Relaxed structures from a DFT study of Cl on O's site in amorphous In-Ga-Zn oxide (In:Ga:Zn = 2:2:1)

They can include metastable forms and reference structures, such as a clean host or a free molecule. Learned potentials proposed many of the starting structures, and made any amorphous part.

A periodic cell (ClGa28In28O97Zn14, charge +1), relaxed in r2SCAN:
168
Lattice="13.0712 0 0 0 13.0712 0 0 0 13.0712" pbc="T T T"
O 1.329 3.921 0.131
O 12.784 6.285 0.086
O 7.372 12.669 0.088
Ga 1.551 5.79 0.375
Ga 11.115 10.432 0.379
O 1.387 11.99 0.38
Ga 7.397 5.474 0.457
O 7.794 7.276 0.458
O 8.801 4.234 0.559
In 10.863 5.103 0.607
O 3.443 5.459 0.655
In 10.97 1.01 0.924
O 7.244 10.232 0.903
O 12.469 9.36 1.048
O 10.233 11.943 1
In 6.186 8.471 1.142
Ga 1.053 10.344 1.093
In 5.635 11.637 1.088
O 6.406 1.911 1.224
O 11.582 3.234 1.196
O 4.429 9.888 1.215
O 4.145 0.013 1.319
O 3.926 3.031 1.378
Ga 4.775 1.582 2.03
Zn 4.629 4.768 2.033
In 12.676 7.557 2.012
O 6.6 5.024 2.078
O 9.245 1.308 2.207
In 7.968 2.94 2.17
O 1.255 6.331 2.205
In 8.54 12.267 2.212
O 10.946 6.44 2.266
O 2.035 9.64 2.53
In 12.723 3.074 2.83
O 13.05 11.252 2.751
O 11.969 1.087 2.87
O 5.186 8.023 2.88
O 6.587 12.403 2.879
Ga 3.859 9.434 2.983
O 1.542 3.563 3.33
Ga 2.018 5.359 3.555
Ga 12.938 12.8 3.636
O 3.82 5.376 3.663
O 4.262 1.469 3.805
O 9.375 4.47 3.776
Ga 10.019 6.242 3.792
Zn 10.202 0.992 3.943
Ga 0.846 10.051 3.884
O 6.96 3.044 3.998
O 12.833 8.564 4.018
O 4.399 11.101 3.97
O 9.672 12.232 3.987
O 1.555 0.44 4.084
Zn 3.401 12.763 4.103
In 7.257 5.11 4.151
O 8.381 6.952 4.216
Zn 2.535 2.245 4.301
Cl 7.605 10.037 4.382
Ga 6.109 11.747 4.582
O 12.026 3.748 4.662
In 4.547 7.039 4.666
O 3.355 8.709 4.683
Zn 5.855 1.886 5.042
Ga 10.277 3.668 5.226
O 1.41 5.651 5.246
O 10.871 6.932 5.301
O 1.384 10.849 5.391
O 12.244 12.661 5.394
O 9.746 1.967 5.466
O 5.905 5.693 5.527
Ga 11.884 8.49 5.556
O 6.163 0.088 5.736
Zn 0.519 3.868 5.794
In 10.379 11.676 5.813
In 8.774 8.153 5.911
O 10.426 9.584 5.865
In 3.389 10.374 5.969
O 1.853 2.417 6.156
O 3.311 12.607 6.192
In 1.199 12.893 6.179
O 6.756 8.095 6.502
O 4.906 2.625 6.601
O 9.999 4.63 6.75
O 5.406 10.753 6.721
O 4.067 7.03 6.945
In 2.107 5.981 7.109
Ga 5.891 6.606 7.18
O 12.537 7.959 7.246
In 11.361 6.157 7.271
Ga 3.235 2.716 7.385
O 0.056 4.931 7.389
In 9.561 1.625 7.515
O 9.556 12.59 7.476
In 4.969 12.838 7.53
Ga 6.387 9.526 7.618
Zn 6.097 3.637 7.654
O 7.961 2.953 7.834
O 9.288 7.203 7.815
O 2.559 9.817 7.76
O 11.615 2.066 7.918
O 2.863 4.332 8.185
O 8.106 9.93 8.16
O 0.949 13.014 8.211
O 6.654 5.422 8.28
In 8.75 4.998 8.432
In 3.553 8.343 8.724
O 3.512 1.523 8.775
Zn 8.256 11.808 8.782
Ga 12.531 0.781 8.867
In 12.397 3.761 8.941
O 5.596 8.452 8.943
Ga 12.52 8.81 8.902
O 2.115 6.889 8.967
O 6.616 12.97 9.013
Ga 9.088 8.602 9.071
O 10.983 5.372 9.22
O 4.079 11.869 9.236
O 0.08 10.451 9.266
In 2.048 11.139 9.31
Zn 7.261 1.729 9.415
O 10.756 9.236 9.391
O 5.802 3.113 9.584
O 9.277 1.661 9.71
Zn 1.995 1.112 9.839
O 0.3 2.108 9.968
In 2.378 5.144 10.111
O 11.692 12.902 10.147
Zn 11.372 10.908 10.213
O 8.347 4.68 10.436
Zn 4.312 2.247 10.486
O 0.411 4.684 10.523
O 12.979 7.863 10.465
O 2.859 9.3 10.541
O 9.288 11.75 10.541
Ga 5.381 12.048 10.529
O 8.185 8.214 10.656
Zn 6.28 8.764 10.738
Ga 10.028 0.347 10.752
Ga 6.6 4.184 10.832
O 6.627 10.699 10.794
O 1.648 12.558 10.883
In 11.953 6.11 11.059
O 3.818 4.192 11.259
Ga 1.499 8.237 11.313
O 5.239 0.657 11.474
In 9.349 3.191 11.522
O 7.32 2.561 11.642
O 11.253 4.001 11.722
O 2.271 6.607 11.781
O 2.744 1.851 11.866
In 13.062 2.924 11.992
O 12.083 11.101 12.042
O 4.336 11.334 12.112
Ga 0.185 12.489 12.061
O 6.145 5.332 12.179
O 10.245 6.52 12.211
O 5.052 8.204 12.238
In 8.191 10.964 12.171
O 9.832 1.292 12.297
Zn 4.368 6.286 12.275
Ga 9.062 7.857 12.259
Ga 3.708 9.601 12.426
Ga 6.641 1.188 12.607
In 3.076 12.98 12.587
O 9.698 9.533 12.679
O 12.7 1.021 12.768
Ga 3.11 3.475 12.879
O 1.921 9.174 12.897

A periodic cell (ClGa28In28O97Zn14, charge +1), relaxed in HSE06:
168
Lattice="13.0712 0 0 0 13.0712 0 0 0 13.0712" pbc="T T T"
O 1.335 3.914 0.087
O 12.777 6.276 0.084
O 7.413 12.659 0.082
Ga 1.544 5.777 0.368
Ga 11.117 10.454 0.394
O 1.394 11.991 0.378
Ga 7.4 5.481 0.47
O 7.787 7.28 0.465
O 8.805 4.253 0.597
In 10.857 5.104 0.614
O 3.43 5.455 0.644
O 7.201 10.206 0.827
In 10.989 1.034 0.934
In 5.643 11.629 1.048
In 6.162 8.465 1.117
O 12.469 9.373 1.06
Ga 1.06 10.344 1.09
O 10.28 11.97 1.053
O 6.403 1.867 1.246
O 11.588 3.247 1.218
O 4.417 9.907 1.202
O 4.167 0.007 1.272
O 3.94 3.028 1.345
Ga 4.75 1.569 2.013
Zn 4.61 4.765 2.025
In 12.665 7.557 1.994
O 6.59 5.021 2.079
O 9.25 1.338 2.196
In 7.94 2.937 2.153
O 1.232 6.326 2.196
In 8.553 12.316 2.181
O 10.952 6.437 2.27
O 2.032 9.628 2.524
O 5.172 8.033 2.847
O 0.012 11.268 2.754
O 6.604 12.373 2.823
O 11.964 1.094 2.895
In 12.692 3.083 2.864
Ga 3.86 9.453 2.969
O 1.515 3.565 3.317
Ga 1.99 5.36 3.553
O 3.789 5.385 3.642
Ga 12.928 12.802 3.651
O 4.234 1.467 3.785
O 9.384 4.492 3.816
Ga 10.034 6.253 3.802
Zn 10.171 1.008 3.947
Ga 0.839 10.034 3.869
O 6.981 3.049 3.996
O 12.801 8.572 4.003
O 4.397 11.105 3.969
O 9.6 12.263 4.002
In 7.277 5.116 4.13
O 1.53 0.418 4.168
O 8.398 6.961 4.223
Zn 3.405 12.773 4.18
Zn 2.498 2.243 4.313
Cl 7.575 10.026 4.391
Ga 6.119 11.748 4.512
In 4.533 7.036 4.615
O 12.022 3.774 4.68
O 3.378 8.711 4.666
Zn 5.829 1.899 5.03
O 1.422 5.685 5.25
Ga 10.281 3.691 5.257
O 10.879 6.927 5.316
O 1.384 10.767 5.403
O 12.222 12.575 5.391
O 9.789 1.982 5.489
O 5.909 5.733 5.458
Ga 11.873 8.492 5.552
O 6.104 0.063 5.69
Zn 0.521 3.911 5.802
O 10.403 9.577 5.842
In 10.336 11.658 5.79
In 8.783 8.135 5.924
In 3.402 10.331 5.975
O 1.887 2.522 6.149
O 3.285 12.551 6.222
In 1.16 12.745 6.202
O 6.79 8.084 6.531
O 4.916 2.657 6.596
O 10.011 4.649 6.779
O 5.383 10.705 6.779
O 4.078 7.032 6.925
In 2.141 5.974 7.105
Ga 5.892 6.589 7.129
O 12.51 7.984 7.25
In 11.365 6.175 7.295
Ga 3.248 2.743 7.385
O 0.057 4.958 7.404
O 9.545 12.591 7.448
In 9.571 1.613 7.522
In 4.977 12.758 7.508
Ga 6.397 9.495 7.649
Zn 6.12 3.62 7.671
O 7.985 2.936 7.825
O 9.306 7.212 7.833
O 2.581 9.822 7.777
O 11.593 2.09 7.959
O 2.885 4.357 8.199
O 6.68 5.416 8.218
O 8.107 9.919 8.185
O 0.922 13.026 8.201
In 8.752 4.994 8.43
In 3.559 8.335 8.72
O 3.495 1.563 8.779
Zn 8.266 11.801 8.771
Ga 12.528 0.804 8.877
In 12.402 3.783 8.939
Ga 12.523 8.814 8.91
O 2.133 6.888 8.954
O 5.586 8.431 8.961
O 6.607 12.946 8.965
Ga 9.104 8.607 9.089
O 10.997 5.383 9.235
O 4.059 11.905 9.247
O 0.106 10.442 9.278
In 2.067 11.118 9.342
Zn 7.256 1.699 9.372
O 10.767 9.252 9.399
O 5.848 3.1 9.614
O 9.243 1.635 9.726
Zn 1.99 1.109 9.829
O 0.297 2.125 9.974
In 2.361 5.152 10.109
O 11.671 12.911 10.129
Zn 11.401 10.919 10.215
O 8.363 4.654 10.421
Zn 4.328 2.24 10.473
O 0.4 4.692 10.521
O 12.984 7.854 10.461
O 2.86 9.29 10.537
O 9.275 11.751 10.546
Ga 5.381 12.049 10.517
O 8.207 8.239 10.683
Zn 6.282 8.751 10.745
Ga 10.019 0.336 10.762
O 6.61 10.694 10.783
Ga 6.631 4.162 10.87
O 1.635 12.561 10.883
In 11.949 6.114 11.07
O 3.81 4.213 11.248
Ga 1.5 8.233 11.309
O 5.308 0.649 11.448
In 9.36 3.175 11.514
O 7.344 2.6 11.741
O 11.243 4.004 11.741
O 2.257 6.606 11.778
O 2.801 1.833 11.853
In 13.044 2.935 11.985
In 8.173 10.941 12.141
O 12.073 11.13 12.056
O 4.322 11.337 12.092
Ga 0.189 12.502 12.077
O 6.164 5.34 12.179
O 10.253 6.535 12.229
O 5.037 8.197 12.241
O 9.872 1.299 12.296
Zn 4.362 6.26 12.259
Ga 9.071 7.872 12.291
Ga 3.705 9.603 12.422
Ga 6.662 1.175 12.619
In 3.071 12.969 12.575
O 9.694 9.553 12.714
O 12.711 1.037 12.775
Ga 3.113 3.47 12.855
O 1.917 9.191 12.879

A periodic cell (ClGa28In28O97Zn14, charge -1), relaxed in r2SCAN:
168
Lattice="13.0712 0 0 0 13.0712 0 0 0 13.0712" pbc="T T T"
O 12.7 6.281 0.02
O 1.27 3.958 0.116
O 7.328 12.655 0.105
Ga 1.447 5.848 0.369
O 7.751 7.225 0.439
O 1.473 11.999 0.418
Ga 7.345 5.425 0.497
Ga 11.112 10.348 0.454
O 8.771 4.212 0.603
In 10.858 5.086 0.553
O 3.347 5.501 0.658
O 7.202 10.113 0.795
In 11.007 0.946 0.943
O 12.574 9.335 0.999
O 10.237 11.893 1.019
O 11.605 3.199 1.053
In 6.137 8.402 1.131
O 6.499 1.979 1.247
O 4.437 9.919 1.249
Ga 1.108 10.348 1.152
In 5.76 11.606 1.243
O 4.307 0.049 1.337
O 3.917 3.061 1.349
Ga 4.856 1.672 2.017
Zn 4.537 4.829 2.03
O 6.465 5.148 2.096
In 12.476 7.628 2.145
O 1.157 6.453 2.183
O 9.382 1.259 2.278
In 8.149 2.859 2.272
O 11.226 5.966 2.436
In 8.773 12.308 2.452
Cl 10.024 8.757 2.575
O 2.074 9.668 2.608
O 12.153 1.096 2.737
O 0.049 11.28 2.718
In 12.607 3.154 2.792
O 5.232 8.097 2.954
Ga 3.901 9.506 3.047
O 6.812 12.13 3.027
O 1.443 3.648 3.327
Ga 1.906 5.457 3.522
Ga 0.219 12.913 3.454
O 9.302 4.409 3.732
O 3.714 5.452 3.653
Ga 9.961 6.236 3.705
O 1.903 0.476 3.842
O 4.375 1.602 3.79
Ga 0.842 10.103 3.942
O 6.952 3.016 3.98
Zn 2.572 2.32 4.126
In 7.154 5.062 4.122
O 4.565 11.096 4.06
Zn 3.696 12.828 4.138
O 8.283 6.837 4.2
O 12.812 8.644 4.152
O 9.852 12.111 4.192
Zn 10.836 0.635 4.54
O 11.95 3.65 4.682
In 4.511 7.07 4.678
O 3.361 8.76 4.738
Ga 6.354 11.6 4.852
Zn 5.89 1.898 5.094
O 12.574 0.094 5.178
Ga 10.179 3.593 5.195
O 1.31 5.674 5.232
O 10.786 6.919 5.263
O 1.421 11.026 5.359
O 9.708 1.875 5.467
O 5.84 5.688 5.53
Ga 11.635 8.598 5.534
Zn 0.488 3.825 5.735
O 6.118 0.133 5.804
In 8.863 11.299 5.82
In 8.695 7.914 5.928
O 10.069 9.491 5.931
In 3.369 10.467 5.977
In 1.319 0.069 6.126
O 1.884 2.401 6.08
O 3.366 12.7 6.206
O 6.67 8.127 6.435
O 4.895 2.682 6.612
O 9.918 4.636 6.684
O 5.376 10.777 6.792
O 4.015 7.021 6.952
In 2.056 5.971 7.075
In 11.361 6.109 7.184
Ga 5.835 6.61 7.18
O 12.367 8.007 7.216
Ga 3.22 2.735 7.369
O 0.018 4.862 7.361
In 9.483 1.538 7.52
O 9.205 12.549 7.493
Ga 6.345 9.511 7.639
In 4.95 12.905 7.597
Zn 6.082 3.659 7.686
O 2.521 9.843 7.739
O 11.557 2.017 7.912
O 7.932 2.948 7.871
O 9.192 7.14 7.869
O 2.809 4.338 8.167
O 8.041 9.915 8.219
O 0.974 13.031 8.192
O 6.639 5.447 8.271
In 8.744 4.984 8.444
In 3.487 8.355 8.707
Ga 12.521 0.744 8.839
O 3.474 1.557 8.782
In 12.327 3.722 8.94
O 2.036 6.898 8.917
O 5.545 8.415 8.937
Ga 12.451 8.818 8.886
Zn 8.12 11.786 8.964
Ga 9.042 8.576 9.091
O 6.526 13.028 9.122
O 10.953 5.373 9.16
O 0.047 10.432 9.308
In 2.001 11.164 9.288
O 4.039 11.89 9.254
O 10.7 9.217 9.432
Zn 7.245 1.756 9.476
O 5.745 3.148 9.607
O 9.27 1.661 9.73
Zn 1.959 1.112 9.859
O 0.251 2.09 9.968
In 2.3 5.174 10.091
O 11.644 12.85 10.073
Zn 11.339 10.87 10.297
O 12.947 7.874 10.45
Zn 4.269 2.266 10.509
O 0.354 4.678 10.489
O 8.317 4.663 10.452
O 2.821 9.305 10.52
O 9.271 11.761 10.602
Ga 5.34 12.058 10.562
O 8.126 8.174 10.665
Zn 6.252 8.796 10.737
O 6.643 10.73 10.746
Ga 10.042 0.346 10.761
Ga 6.576 4.184 10.855
O 1.663 12.551 10.902
In 11.909 6.123 11.024
O 3.744 4.247 11.257
Ga 1.455 8.285 11.323
O 5.175 0.681 11.531
In 9.316 3.154 11.535
O 7.29 2.512 11.608
O 11.203 3.991 11.627
O 2.202 6.634 11.761
O 2.723 1.869 11.888
In 12.992 2.915 12.016
O 12.073 11.117 12.107
O 4.332 11.326 12.097
Ga 0.242 12.443 12.115
O 6.083 5.279 12.22
O 10.184 6.501 12.193
O 5.01 8.188 12.231
In 8.192 10.975 12.22
O 9.848 1.275 12.316
Zn 4.298 6.266 12.251
Ga 9.021 7.864 12.277
Ga 3.714 9.621 12.446
Ga 6.621 1.174 12.647
O 9.742 9.533 12.554
In 3.153 13.004 12.628
O 12.703 0.983 12.726
Ga 3.043 3.515 12.877
O 1.949 9.199 12.906

A periodic cell (ClGa28In28O97Zn14, charge -1), relaxed in HSE06:
168
Lattice="13.0712 0 0 0 13.0712 0 0 0 13.0712" pbc="T T T"
O 1.256 3.933 0.091
O 7.321 12.64 0.075
Ga 1.414 5.826 0.36
O 7.74 7.23 0.433
O 1.479 11.999 0.421
Ga 7.335 5.433 0.507
Ga 11.099 10.345 0.485
O 8.752 4.22 0.637
In 10.85 5.091 0.556
O 3.305 5.497 0.651
O 7.186 10.103 0.766
In 11.008 0.952 0.951
O 12.583 9.333 1.003
O 11.579 3.218 1.097
In 6.129 8.41 1.113
O 10.271 11.911 1.058
O 6.5 1.963 1.243
O 4.446 9.961 1.24
Ga 1.116 10.344 1.151
O 4.339 0.049 1.301
O 3.926 3.066 1.318
In 5.798 11.616 1.259
Ga 4.846 1.674 1.993
Zn 4.506 4.838 2.018
O 6.43 5.195 2.093
O 1.093 6.431 2.181
In 12.461 7.668 2.187
O 9.385 1.25 2.281
In 8.147 2.83 2.258
O 11.155 6.066 2.395
In 8.836 12.292 2.5
Cl 10.046 8.909 2.59
O 2.084 9.66 2.604
O 12.174 1.082 2.732
O 0.08 11.277 2.727
In 12.609 3.122 2.802
O 5.22 8.116 2.922
Ga 3.917 9.539 3.036
O 6.871 12.101 3.019
O 1.432 3.643 3.324
Ga 1.87 5.456 3.517
Ga 0.24 12.91 3.457
O 3.673 5.484 3.625
Ga 9.973 6.214 3.741
O 4.376 1.616 3.764
O 9.315 4.417 3.764
O 1.919 0.466 3.853
Ga 0.866 10.101 3.945
O 6.973 3.038 3.962
Zn 2.562 2.313 4.131
In 7.167 5.082 4.078
O 4.594 11.11 4.056
O 8.31 6.85 4.205
O 12.816 8.66 4.173
O 9.878 12.115 4.244
Zn 3.723 12.845 4.177
Zn 10.864 0.627 4.604
In 4.489 7.083 4.627
O 11.949 3.647 4.676
O 3.386 8.786 4.728
Ga 6.378 11.609 4.842
Zn 5.875 1.929 5.082
O 12.609 0.093 5.181
Ga 10.187 3.595 5.217
O 1.318 5.667 5.241
O 10.809 6.915 5.273
O 5.84 5.735 5.448
O 1.443 11.02 5.36
O 9.735 1.88 5.503
Ga 11.632 8.599 5.549
Zn 0.485 3.828 5.738
O 6.08 0.141 5.776
In 8.863 11.289 5.836
In 8.702 7.904 5.942
O 10.059 9.48 5.934
In 3.38 10.463 5.982
In 1.332 0.051 6.141
O 1.887 2.399 6.081
O 3.368 12.69 6.221
O 6.693 8.126 6.446
O 4.886 2.744 6.588
O 9.924 4.65 6.693
O 5.375 10.762 6.805
O 4.019 7.012 6.926
In 2.084 5.952 7.068
Ga 5.835 6.597 7.116
In 11.364 6.112 7.203
O 12.346 8.012 7.231
Ga 3.223 2.736 7.365
O 0.007 4.86 7.359
In 9.483 1.528 7.542
O 9.206 12.549 7.492
Ga 6.347 9.498 7.648
In 4.968 12.853 7.585
Zn 6.097 3.642 7.702
O 2.542 9.85 7.744
O 11.542 2.016 7.943
O 7.948 2.936 7.88
O 9.203 7.144 7.877
O 2.791 4.33 8.169
O 6.663 5.449 8.197
O 8.036 9.908 8.235
O 0.958 13.033 8.191
In 8.744 4.982 8.438
In 3.483 8.347 8.694
O 3.466 1.573 8.78
Ga 12.516 0.743 8.854
In 12.332 3.721 8.93
O 2.058 6.881 8.897
O 5.525 8.424 8.939
Ga 12.443 8.815 8.901
Zn 8.127 11.783 8.966
Ga 9.046 8.577 9.099
O 6.522 13.019 9.098
O 10.956 5.359 9.163
O 4.026 11.906 9.248
O 0.06 10.418 9.319
In 2.01 11.141 9.309
O 10.7 9.224 9.443
Zn 7.238 1.745 9.481
O 5.758 3.156 9.623
O 9.257 1.642 9.747
Zn 1.954 1.093 9.85
O 0.246 2.091 9.971
In 2.276 5.172 10.087
O 11.626 12.848 10.07
Zn 11.359 10.869 10.318
O 8.32 4.642 10.436
O 12.949 7.852 10.443
Zn 4.27 2.259 10.497
O 0.339 4.671 10.476
O 2.809 9.286 10.502
O 9.255 11.762 10.615
Ga 5.33 12.054 10.554
O 8.13 8.181 10.673
Zn 6.245 8.787 10.732
O 6.624 10.725 10.745
Ga 10.036 0.334 10.778
Ga 6.592 4.17 10.879
O 1.643 12.542 10.902
In 11.9 6.111 11.026
O 3.717 4.253 11.249
Ga 1.454 8.278 11.319
O 5.195 0.675 11.508
In 9.32 3.139 11.519
O 7.301 2.512 11.628
O 11.191 3.98 11.647
O 2.182 6.625 11.754
O 2.749 1.847 11.885
In 12.972 2.909 12.003
O 12.064 11.128 12.136
O 4.292 11.325 12.054
Ga 0.24 12.446 12.134
O 6.083 5.276 12.222
Zn 4.273 6.251 12.249
O 10.178 6.499 12.19
O 4.994 8.186 12.241
In 8.17 10.96 12.203
O 9.867 1.283 12.319
Ga 9.023 7.867 12.285
Ga 3.714 9.626 12.451
Ga 6.619 1.161 12.642
O 9.732 9.541 12.568
In 3.154 12.991 12.624
O 12.698 0.99 12.733
Ga 3.027 3.502 12.859
O 1.951 9.209 12.891
O 12.682 6.24 13.063
